Relaxed structures: amorphous Si77Ba16La7 oxide

A learned potential made each cell by melting and quenching, and DFT then relaxed it at 0 K.

A cell of the glass, with its volume free (Ba6La2O65Si28), relaxed in r2SCAN+rVV10:
101
Lattice="11.4158 0 0 0 11.4158 0 0 0 11.4158" pbc="T T T"
Si 5.311 4.421 0.041
O 3.19 6.805 0.123
Si 7.589 2.771 0.421
O 1.509 4.703 0.397
O 3.394 1.762 0.939
Si 0.222 5.507 0.877
O 10.106 8.273 0.973
Ba 3.525 8.976 0.967
O 11.346 11.239 0.986
O 6.222 8.774 1.171
O 5.399 4.988 1.576
O 10.666 4.496 1.703
O 0.637 6.743 1.845
O 7.795 3.047 1.962
Si 11.187 8.072 2.227
O 0.927 9.26 2.211
Si 3.376 1.127 2.396
Si 0.597 10.863 2.44
O 4.679 0.127 2.545
Si 6.355 8.159 2.631
O 2.016 0.263 2.702
Ba 8.708 0.792 2.831
O 1.357 3.374 2.844
Si 4.842 5.624 2.943
O 4.918 7.242 2.927
Si 11.233 3.827 3.115
O 3.35 5.064 3.248
O 7.474 7.271 3.313
O 3.553 2.316 3.502
O 10.419 2.534 3.49
Ba 8.391 4.867 3.553
O 10.463 7.92 3.627
O 11.003 11.123 3.622
Si 2.671 3.672 3.688
O 6.238 9.536 3.654
Si 5.045 10.611 3.832
O 3.689 9.713 3.964
O 5.721 4.987 4.206
O 11.158 4.976 4.246
O 8.124 2.323 4.913
O 5.515 0.193 5.015
O 1.73 8.254 5.21
Ba 0.405 1.316 5.346
O 2.242 3.756 5.269
Si 2.91 9.277 5.332
La 11.252 6.91 5.46
O 5.263 2.8 5.704
Si 5.511 4.387 5.716
O 2.456 10.767 5.931
Ba 6.944 8.048 6.048
Si 5.529 1.282 6.224
O 9.158 5.854 6.31
O 4.166 8.808 6.306
Si 8.319 1.939 6.414
O 4.216 5.112 6.362
Si 2.733 4.507 6.634
O 6.794 4.868 6.56
O 8.417 9.842 6.598
O 9.551 0.868 6.805
O 6.936 1.291 7.033
O 1.777 5.809 6.952
O 4.348 0.825 7.21
Si 8.301 4.875 7.227
O 8.721 3.271 7.363
Si 2.98 11.393 7.355
Si 9.275 10.744 7.561
O 1.787 1.004 7.697
O 2.752 3.433 7.802
O 10.743 9.958 7.818
Si 4.164 8.838 7.973
Si 1.904 6.725 8.339
O 0.595 7.71 8.264
O 3.261 7.562 8.411
O 3.228 10.151 8.357
O 5.659 8.833 8.46
Si 1.777 2.391 8.635
O 0.301 2.972 8.65
O 8.195 5.461 8.733
Si 11.158 8.923 8.994
O 8.768 11.253 8.991
La 9.753 1.983 9.528
O 1.924 5.644 9.5
O 9.84 8.239 9.69
O 2.681 1.961 9.899
O 0.048 0.686 9.963
Si 7.787 5.367 10.295
O 0.557 9.536 10.253
Ba 6.813 10.297 10.392
O 6.196 5.401 10.502
O 4.705 0.15 10.632
O 3.848 4.338 10.835
Si 3.373 0.927 10.934
O 8.378 3.935 10.851
Si 2.672 5.451 10.943
Si 0.651 11.036 10.936
O 10.861 6.148 11.013
O 8.344 6.661 11.102
Si 9.795 7.372 11.071
O 2.243 11.15 11.236
O 8.229 1.373 11.368
O 6.017 2.968 11.411

A cell of the glass, with its volume free (Ba6La2O65Si28), relaxed in r2SCAN+rVV10:
101
Lattice="11.6344 0 0 0 11.6344 0 0 0 11.6344" pbc="T T T"
La 4.721 0.614 0.055
O 3.896 2.974 0.129
O 5.998 6.33 0.122
O 1.751 8.117 0.412
O 0.322 3.371 0.488
O 11.151 6.614 0.523
Si 9.76 7.432 0.633
Si 10.768 2.165 0.833
O 8.587 6.34 0.887
O 6.416 10.886 0.924
O 2.732 0.49 1.101
O 1.752 5.6 1.117
O 4.046 9.072 1.056
Si 1.229 0.006 1.212
Si 7.082 6.858 1.196
Si 0.92 7.013 1.218
O 7.3 8.481 1.227
O 0.083 1.07 1.584
Si 3.874 3.255 1.69
Si 1.09 4.221 1.654
O 9.956 8.461 1.905
O 9.887 2.859 2.037
Si 6.801 9.815 2.063
O 4.672 4.56 2.173
O 2.339 3.396 2.311
O 4.604 1.973 2.397
O 1.175 10.608 2.491
O 6.574 6.287 2.642
Si 4.219 8.645 2.619
O 4.022 7.044 2.734
O 0.583 7.527 2.744
O 0.048 4.616 2.818
Si 5.066 5.845 3.045
O 5.67 9.151 3.028
O 7.809 10.55 3.121
Si 10.476 3.611 3.328
Si 10.743 8.062 3.282
O 3.16 9.326 3.594
Si 2.233 10.618 3.72
O 5.596 0.117 3.855
O 3.034 0.37 3.941
Si 4.442 1.226 3.856
O 9.913 6.962 4.088
O 9.371 4.417 4.158
O 11.367 2.664 4.285
O 10.884 9.303 4.325
Si 7.18 11.552 4.29
O 7.851 1.318 4.551
O 4.934 5.426 4.603
O 10.921 0.263 5.066
O 4.398 2.274 5.059
O 1.464 10.396 5.146
Ba 2.112 4.039 5.153
Si 9.772 5.721 5.178
Si 11.477 10.425 5.306
Ba 7.072 3.534 5.449
Si 11.343 1.745 5.607
O 7.034 10.613 5.655
O 11.224 5.475 5.824
Si 4.562 6.284 6.033
O 8.439 5.872 6.052
O 5.336 7.652 6.073
O 1.137 1.847 6.312
O 2.975 6.186 6.251
O 10.108 2.291 6.558
O 11.26 10.029 6.871
Ba 0.771 7.371 7.024
Ba 3.364 0.796 7.062
O 5.323 5.218 7.084
Si 7.313 11.095 7.173
O 8.866 11.612 7.177
La 7.338 7.675 7.371
O 6.417 0.847 7.52
Si 9.575 1.309 7.723
O 3.603 3.326 7.98
O 9.523 7.735 8.211
Si 4.893 4.231 8.302
O 7.128 9.966 8.257
Si 11.344 10.761 8.334
O 10.919 0.699 8.434
O 6.234 3.292 8.42
O 8.491 2.048 8.665
O 1.289 10.69 8.712
Si 6.856 1.846 8.78
O 6.23 7.138 9.259
O 10.409 9.957 9.348
O 0.24 7.734 9.425
Si 10.379 8.261 9.444
O 4.657 5.054 9.704
O 2.872 0.733 9.869
Ba 2.104 3.304 10.018
Si 2.01 11.029 10.146
O 6.448 1.189 10.165
Si 5.253 6.49 10.301
O 3.086 9.838 10.458
O 3.877 7.328 10.637
O 9.541 8.242 10.893
Ba 8.538 11.137 10.873
O 9.963 1.594 11.265
O 0.884 11.037 11.337
Si 3.181 8.533 11.424

A cell of the glass, with its volume free (Ba5La4O65Si27), relaxed in r2SCAN+rVV10:
101
Lattice="11.7128 0 0 0 11.7128 0 0 0 11.7128" pbc="T T T"
Si 8.447 0.238 0.12
O 10.041 0.317 0.113
O 0.34 1.968 0.309
O 4.899 6.621 0.29
La 8.945 4.352 0.43
Si 2.677 9.245 0.534
O 5.131 1.631 0.641
O 10.574 8.198 0.576
O 8.092 10.431 0.599
O 6.342 8.665 0.742
O 6.77 3.712 0.855
O 0.414 6.191 1.035
O 7.735 6.506 0.973
Si 1.666 5.161 1.058
Si 6.274 7.07 1.123
O 2.125 10.576 1.196
O 7.673 1.132 1.3
Si 4.001 6.853 1.668
Si 6.953 9.859 1.655
Si 6.082 0.945 1.757
Si 0.172 2.64 1.78
O 1.307 3.803 1.823
O 3.315 8.326 1.76
O 5.848 11.063 1.843
O 2.924 5.722 1.915
O 10.423 3.23 2.04
O 5.397 6.917 2.57
O 0.623 1.488 2.837
O 7.437 9.263 3.047
Ba 9.666 7.606 3.069
O 5.862 1.652 3.232
O 3.258 1.29 3.469
La 1.979 9.866 3.6
Ba 8.606 2.722 3.781
Si 1.696 1.411 4.045
O 8.416 5.191 4.093
Si 4.577 1.8 4.252
O 11.627 8.812 4.31
O 3.029 7.804 4.515
La 5.417 8.535 4.575
O 3.952 10.323 4.56
O 4.199 3.316 4.741
O 1.59 2.834 4.831
O 2.411 5.338 4.837
O 1.461 0.142 4.947
Si 2.75 3.868 5.306
O 6.514 6.685 5.365
Si 7.878 5.868 5.455
Si 2.41 6.789 5.59
O 4.989 1.035 5.68
O 9.036 7.046 5.794
Si 0.238 8.618 5.895
O 7.027 2.533 6.129
O 9.594 2.789 6.143
O 0.872 7.09 6.062
O 1.432 9.587 6.349
La 3.242 10.892 6.705
O 7.966 4.847 6.772
O 10.568 8.861 6.766
O 5.536 9.387 6.794
Si 5.829 1.777 6.895
Si 8.307 3.274 6.936
O 2.632 3.84 6.929
O 3.415 6.671 6.877
Si 9.353 7.861 7.148
Ba 11.677 2.52 7.606
O 2.584 1.306 7.717
O 4.851 2.798 7.67
O 7.981 8.597 7.75
Si 3.254 2.725 7.934
Si 6.338 8.593 7.923
O 6.451 0.85 8.091
O 5.763 7.058 8.124
Si 4.148 6.842 8.295
O 9.825 6.979 8.385
O 8.24 2.662 8.463
O 11.268 4.678 8.652
O 3.598 8.201 8.999
O 3.808 10.845 9.035
Si 7.266 1.645 9.299
O 3.873 5.571 9.258
Si 10.626 5.909 9.367
O 5.984 9.265 9.42
O 2.863 3.178 9.457
O 11.653 0.988 9.717
Si 4.349 9.491 9.671
O 6.282 2.57 10.182
O 11.671 6.914 10.169
O 7.865 0.521 10.326
Si 3.328 4.5 10.31
O 9.442 5.697 10.473
Ba 8.603 8.209 10.628
Ba 2.373 0.6 10.698
O 9.734 2.665 10.845
Si 10.84 1.519 10.976
O 2.09 4.986 11.215
O 3.903 9.544 11.232
O 4.406 3.934 11.356
Si 5.7 3.03 11.629
O 1.53 8.319 11.587
Si 0.139 7.462 11.681

A cell of the glass, with its volume free (Ba6La2O65Si28), relaxed in r2SCAN+rVV10:
101
Lattice="11.5239 0 0 0 11.5239 0 0 0 11.5239" pbc="T T T"
O 9.632 0.386 0.036
O 7.436 3.224 0.075
Si 8.649 6.449 0.15
O 4.614 2.867 0.426
O 2.515 4.593 0.746
O 7.136 6.371 0.704
La 0.044 4.298 0.873
O 2.457 1.338 1.226
O 9.868 6.351 1.233
O 1.448 9.492 1.334
Si 3.855 3.977 1.371
O 4.883 5.248 1.579
Si 7.939 3.167 1.658
O 9.535 3.253 1.69
Si 6.387 5.733 1.986
O 7.342 1.905 2.452
O 7.275 4.469 2.46
O 0.248 7.61 2.61
Si 2.251 2.094 2.679
O 0.881 2.915 2.664
Si 10.488 6.625 2.748
O 3.493 3.22 2.781
Si 0.693 9.177 2.759
O 6.513 10.909 2.845
O 10.809 10.01 2.881
O 6.234 6.996 2.995
Ba 4.206 10.39 3.198
O 11.092 5.247 3.267
Si 7.357 0.577 3.401
O 9.259 7.306 3.53
O 8.966 0.251 3.598
O 2.426 0.897 3.68
O 1.7 9.48 3.931
Si 10.014 10.659 4.134
Ba 10.323 2.759 4.316
Si 5.993 7.112 4.598
Ba 1.996 5.099 4.742
O 6.935 1.043 4.94
O 5.501 5.599 4.942
O 4.849 8.227 4.904
Si 8.934 7.884 4.998
O 9.183 9.498 4.991
O 10.944 11.45 5.175
O 7.389 7.535 5.332
O 4.364 0.388 5.484
O 5.24 2.985 5.489
La 1.809 11.35 5.546
Si 5.554 1.383 5.798
O 0.951 2.897 5.8
Si 5.752 4.417 6.027
O 9.988 7.167 6.007
O 2.971 6.852 6.12
Si 3.816 8.174 6.286
O 7.315 4.394 6.352
O 2.987 9.545 6.49
O 9.264 2.719 6.838
Ba 9.064 0.267 7.157
Si 1.438 2.539 7.291
O 4.901 4.897 7.32
O 6.05 1.325 7.37
O 3.026 3.056 7.376
Si 8.425 3.921 7.438
Si 10.245 6.52 7.48
O 4.957 8.211 7.493
O 1.465 0.96 7.607
O 9.312 5.253 7.704
O 0.252 6.026 7.68
Si 3.733 4.239 8.189
O 0.678 3.48 8.419
O 9.878 7.697 8.527
O 5.937 10.515 8.506
O 2.577 5.295 8.662
O 7.269 8.186 8.669
Si 5.777 8.862 8.74
Si 6.331 0.586 8.813
Si 0.924 5.043 8.832
Ba 3.175 10.637 8.838
O 7.664 3.685 8.888
O 7.804 0.819 9.277
O 10.699 0.386 9.444
Si 8.692 8.354 9.384
O 4.481 3.748 9.547
O 8.979 9.951 9.488
O 5.181 1.138 9.874
O 4.939 8.649 10.068
O 2.795 1.874 10.246
O 9.753 2.899 10.292
Si 8.339 3.714 10.344
O 0.522 5.382 10.327
O 1.904 8.753 10.304
Si 4.342 2.405 10.43
Si 9.994 10.746 10.44
Si 10.419 1.508 10.633
O 8.885 5.216 10.669
Ba 3.358 6.775 10.773
O 8.742 7.84 10.9
O 1.578 11.217 10.915
O 11.01 9.671 11.067
Si 1.784 1.228 11.322
O 0.332 1.976 11.289
Si 1.098 9.679 11.286

A cell of the glass, with its volume free (Ba6La2O65Si28), relaxed in r2SCAN+rVV10:
101
Lattice="11.3863 0 0 0 11.3863 0 0 0 11.3863" pbc="T T T"
O 10.627 7.577 0.078
O 4.938 0.206 0.226
O 9.432 2.516 0.307
La 5.481 2.739 0.291
O 4.642 4.835 0.569
O 6.389 6.91 0.574
O 3.327 9.467 0.625
O 10.557 4.835 0.707
Si 2.958 7.894 0.757
O 0.233 9.835 0.878
O 7.392 4.12 0.976
Si 5.219 6.029 1.403
Si 11.384 8.277 1.394
Si 8.479 3.091 1.516
O 1.56 7.755 1.55
Ba 2.205 0.217 1.688
O 4.044 7.15 1.694
O 3.909 2.181 1.912
Ba 8.79 6.249 1.929
O 7.547 1.743 1.971
O 9.029 10.009 2.077
O 10.728 7.778 2.734
O 9.246 3.549 2.862
O 5.819 5.629 2.882
O 1.66 2.417 3.205
Si 3.26 2.656 3.291
Si 9.645 10.453 3.447
Si 7.687 1.174 3.504
O 6.799 11.207 3.492
O 9.224 0.683 3.747
O 3.682 4.177 3.66
O 11.275 10.621 3.671
Ba 1.64 6.666 4.093
La 10.97 2.777 4.181
Si 4.863 5.173 4.155
O 4.523 10.372 4.35
O 3.916 1.67 4.466
O 2.13 11.169 4.533
O 7.227 2.258 4.604
Si 6.12 10.315 4.648
O 4.146 6.435 4.79
O 6.766 8.796 4.795
O 9.238 9.586 4.81
Si 3.605 0.197 5.029
Si 0.808 10.3 4.992
O 1.074 4.424 5.331
O 5.825 4.416 5.264
O 1.199 8.812 5.33
O 8.692 6.957 5.36
Si 8.244 8.554 5.503
Si 7.001 3.383 5.738
O 8.319 4.368 5.847
O 6.369 11.077 6.047
O 10.182 1.898 6.142
O 1.341 2.033 6.321
O 0.273 11.033 6.37
Si 8.824 5.746 6.494
O 3.842 0.108 6.632
Si 1.61 3.631 6.605
Si 0.018 1.194 6.865
Ba 5.309 6.986 6.875
O 10.288 5.578 7.135
O 8.085 8.766 7.124
O 6.72 2.744 7.188
O 3.155 3.688 7.158
Si 5.271 10.879 7.275
O 5.049 9.339 7.537
O 7.906 6.286 7.748
Ba 2.303 9.333 7.822
O 0.792 4.052 7.965
O 3.06 6.879 8.06
O 5.835 0.5 8.39
Si 8.308 7.762 8.39
O 0.067 1.235 8.478
Si 11.031 5.036 8.502
Si 6.251 2.057 8.608
Si 3.367 3.379 8.755
O 9.803 7.873 8.889
O 4.895 2.921 9.033
O 2.46 2.147 9.312
O 0.333 6.311 9.284
O 10.061 4.247 9.529
Si 3.44 6.33 9.498
O 3.163 4.733 9.616
O 3.516 10.479 9.583
Si 0.982 1.63 9.748
O 5.079 6.681 9.675
O 7.394 7.933 9.683
O 0.574 9.012 9.815
O 7.116 2.096 9.932
Si 11.044 7.651 9.894
O 9.909 10.63 10.271
Si 6.048 7.657 10.536
O 1.046 0.217 10.603
O 0.412 2.752 10.745
O 2.766 7.166 10.718
Si 11.372 10.334 10.697
O 5.564 9.157 10.83
Si 4.34 10.292 10.897
Si 10.462 3.661 11.052
Ba 7.787 11.106 11.349

A cell of the glass, with its volume free (Ba6La2O63Si27), relaxed in r2SCAN+rVV10:
98
Lattice="11.332 0 0 0 11.332 0 0 0 11.332" pbc="T T T"
O 9.584 9.443 0.012
O 8.749 0.648 0.115
Ba 0.429 3.029 0.079
Ba 4.415 4.345 0.085
O 9.081 5.482 0.408
O 0.212 7.611 0.437
Si 11.124 9.157 0.469
O 6.156 1.012 0.83
O 8.035 3.018 0.879
Si 2.824 0.837 1.039
Si 7.655 1.445 1.039
O 1.346 5.126 1.032
O 6.705 9.406 1.112
O 3.072 2.392 1.228
Si 0.752 6.497 1.526
O 3.762 11.022 1.624
O 1.28 0.656 1.654
Si 9.124 6.092 1.911
O 5.998 6.965 1.929
O 11.294 9.708 2.027
O 8.515 7.585 2.076
Si 6.982 8.26 2.185
O 10.674 6.219 2.413
O 1.769 7.368 2.449
O 8.063 1.063 2.604
O 4.643 4.806 2.635
Si 0.539 11.059 2.746
O 8.321 4.997 2.763
La 5.631 11.111 3.002
O 10.63 0.632 3.226
Si 5.318 6.137 3.201
O 6.768 8.959 3.635
Si 9.255 1.334 3.682
Ba 2.779 3.459 3.686
O 9.551 2.926 3.829
O 4.129 7.16 3.769
Si 2.524 7.007 3.876
O 5.072 1.901 3.974
O 1.452 10.707 4.035
Si 8.501 4.167 4.122
O 1.91 5.678 4.448
O 6.359 6.129 4.425
O 4.102 10.148 4.512
O 7.181 3.443 4.641
Ba 10.73 7.927 4.55
O 2.071 8.318 4.774
Si 2.601 9.868 4.903
O 8.745 0.651 5.035
Si 5.811 2.734 5.097
O 9.17 5.227 5.138
O 8.898 9.342 5.609
O 4.787 3.874 5.733
La 6.366 7.978 5.739
Si 9.071 10.821 6.134
O 6.2 1.782 6.361
O 2.345 10.096 6.51
Si 9.106 5.743 6.683
O 10.527 6.558 6.763
O 10.565 11.165 6.769
O 7.878 6.683 7.033
Si 4.462 4.324 7.259
O 8.071 11.224 7.349
O 2.853 4.388 7.419
O 3.63 7.932 7.548
O 9.176 4.425 7.611
O 5.061 5.801 7.65
O 1.001 8.144 7.723
Si 2.382 8.967 7.668
O 6.186 9.348 7.711
Si 6.207 2.012 7.954
Si 10.751 0.546 8.209
O 10.303 2.106 8.157
Si 11.264 6.983 8.196
O 5.11 3.183 8.27
Si 6.916 10.615 8.271
O 7.66 2.46 8.487
Si 9.113 3.137 8.539
O 5.91 0.557 8.647
O 0.711 5.593 8.584
Si 4.298 6.899 8.654
O 0.944 0.469 8.758
Si 2.123 4.862 8.829
O 2.624 9.786 9.079
O 10.196 7.477 9.22
O 3.139 6.031 9.416
O 9.935 11.113 9.354
Ba 7.77 7.254 9.733
O 2.122 3.66 9.847
O 5.183 7.578 9.761
O 7.569 10.197 9.757
Si 1.694 10.873 9.849
O 9.363 3.585 10.084
O 6.901 4.755 10.459
Si 8.934 10.679 10.519
O 2.652 0.487 10.744
Ba 4.955 10.019 10.758
O 0.736 10.061 10.853
Si 8.215 4.205 11.117
